Relaxed crystal structures

K2NaGaAs2 (Ibam), relaxed in PBE:
{"group": "Ibam", "cell": {"a": 6.799, "b": 15.044, "c": 6.648}, "sites": [["K", "8j", 0.2459, 0.173, 0], ["Na", "4a", 0, 0, 0.25], ["Ga", "4b", 0.5, 0, 0.25], ["As", "8j", 0.2023, 0.4053, 0]]}

K2NaSb (P63/mmc), relaxed in PBE:
{"group": "P6_3/mmc", "cell": {"a": 5.659, "c": 11.108}, "sites": [["K", "4f", "1/3", "2/3", 0.5858], ["Na", "2b", 0, 0, 0.25], ["Sb", "2c", "1/3", "2/3", 0.25]]}

K2NaInSb2 (Ibam), relaxed in PBE:
{"group": "Ibam", "cell": {"a": 7.14, "b": 16.408, "c": 7.276}, "sites": [["K", "8j", 0.2407, 0.1719, 0], ["Na", "4a", 0, 0, 0.25], ["In", "4b", 0.5, 0, 0.25], ["Sb", "8j", 0.2208, 0.3951, 0]]}

CsKNaSb (P-3m1), relaxed in PBE:
{"group": "P-3m1", "cell": {"a": 5.726, "c": 12.156}, "sites": [["Cs", "2d", "1/3", "2/3", 0.601], ["K", "2d", "1/3", "2/3", 0.9213], ["Na", "2c", 0, 0, 0.2166], ["Sb", "2d", "1/3", "2/3", 0.2268]]}

CsKNaSb (P-6m2), relaxed in PBE:
{"group": "P-6m2", "cell": {"a": 6.641, "c": 5.978}, "sites": [["Sb", "1a", 0, 0, 0], ["Na", "1b", 0, 0, 0.5], ["Cs", "1c", "1/3", "2/3", 0], ["K", "1e", "2/3", "1/3", 0]]}

K2NaSb (P6/mmm), relaxed in PBE:
{"group": "P6/mmm", "cell": {"a": 6.298, "c": 5.983}, "sites": [["K", "2c", "1/3", "2/3", 0], ["Na", "1b", 0, 0, 0.5], ["Sb", "1a", 0, 0, 0]]}

Cs3K2NaSb2 (P3m1), relaxed in PBE:
{"group": "P3m1", "cell": {"a": 6.053, "c": 12.09}, "sites": [["Sb", "1b", "1/3", "2/3", 0], ["Na", "1a", 0, 0, 0.9902], ["Cs", "1c", "2/3", "1/3", 0.1659], ["K", "1c", "2/3", "1/3", 0.8441], ["Sb", "1c", "2/3", "1/3", 0.5153], ["K", "1a", 0, 0, 0.521], ["Cs", "1b", "1/3", "2/3", 0.3464], ["Cs", "1b", "1/3", "2/3", 0.6771]]}

Cs3K2NaSb2 (Pmn21), relaxed in PBE:
{"group": "Pmn2_1", "cell": {"a": 6.034, "b": 10.462, "c": 12.112}, "sites": [["Na", "2a", 0, 0.757, 0.245], ["Sb", "2a", 0, 0.0684, 0.2519], ["K", "2a", 0, 0.7557, 0.7428], ["Sb", "2a", 0, 0.4058, 0.7408], ["K", "2a", 0, 0.0924, 0.5972], ["Cs", "2a", 0, 0.0835, 0.9195], ["Cs", "2a", 0, 0.4237, 0.079], ["Cs", "2a", 0, 0.4157, 0.4071]]}

KNa2Bi (Fm-3m), relaxed in PBE:
{"group": "Fm-3m", "cell": {"a": 7.967}, "sites": [["Bi", "4a", 0, 0, 0], ["K", "4b", 0.5, 0.5, 0.5], ["Na", "8c", 0.25, 0.25, 0.25]]}

K3Sb (P63/m), relaxed in PBE:
{"group": "P6_3/m", "cell": {"a": 9.23, "c": 5.71}, "sites": [["Sb", "2c", "1/3", "2/3", 0.25], ["K", "6h", 0.4161, 0.3258, 0.25]]}

Cs3K2NaSb2 (Pmc21), relaxed in PBE:
{"group": "Pmc2_1", "cell": {"a": 5.974, "b": 10.519, "c": 12.251}, "sites": [["Cs", "2a", 0, 0.1674, 0], ["Cs", "2a", 0, 0.1877, 0.3347], ["Cs", "2b", 0.5, 0.3497, 0.8351], ["K", "2b", 0.5, 0.0058, 0.6726], ["K", "2b", 0.5, 0.3407, 0.5237], ["Na", "2a", 0, 0.4983, 0.6591], ["Sb", "2a", 0, 0.1872, 0.6605], ["Sb", "2b", 0.5, 0.3428, 0.1673]]}

Cs3K2NaTe3 (Amm2), relaxed in PBE:
{"group": "Amm2", "cell": {"a": 5.643, "b": 16.103, "c": 8.942}, "sites": [["Te", "2b", 0.5, 0, 0.02], ["Te", "4d", 0, 0.1602, 0.4898], ["Na", "2a", 0, 0, 0.2743], ["K", "4d", 0, 0.1265, 0.8831], ["Cs", "2b", 0.5, 0, 0.5725], ["Cs", "4e", 0.5, 0.2881, 0.7106]]}

Cs3K2NaSb2 (P2/m), relaxed in PBE:
{"group": "P2/m", "cell": {"a": 10.5, "b": 6.017, "c": 12.112, "beta": 89.83}, "sites": [["Na", "2m", 0.4948, 0, 0.2362], ["Sb", "2m", 0.1841, 0, 0.2489], ["K", "2n", 0.005, 0.5, 0.2354], ["Sb", "2n", 0.6549, 0.5, 0.2334], ["Cs", "2n", 0.3417, 0.5, 0.4103], ["K", "2n", 0.3486, 0.5, 0.0912], ["Cs", "2m", 0.8204, 0, 0.0745], ["Cs", "2m", 0.8244, 0, 0.4082]]}
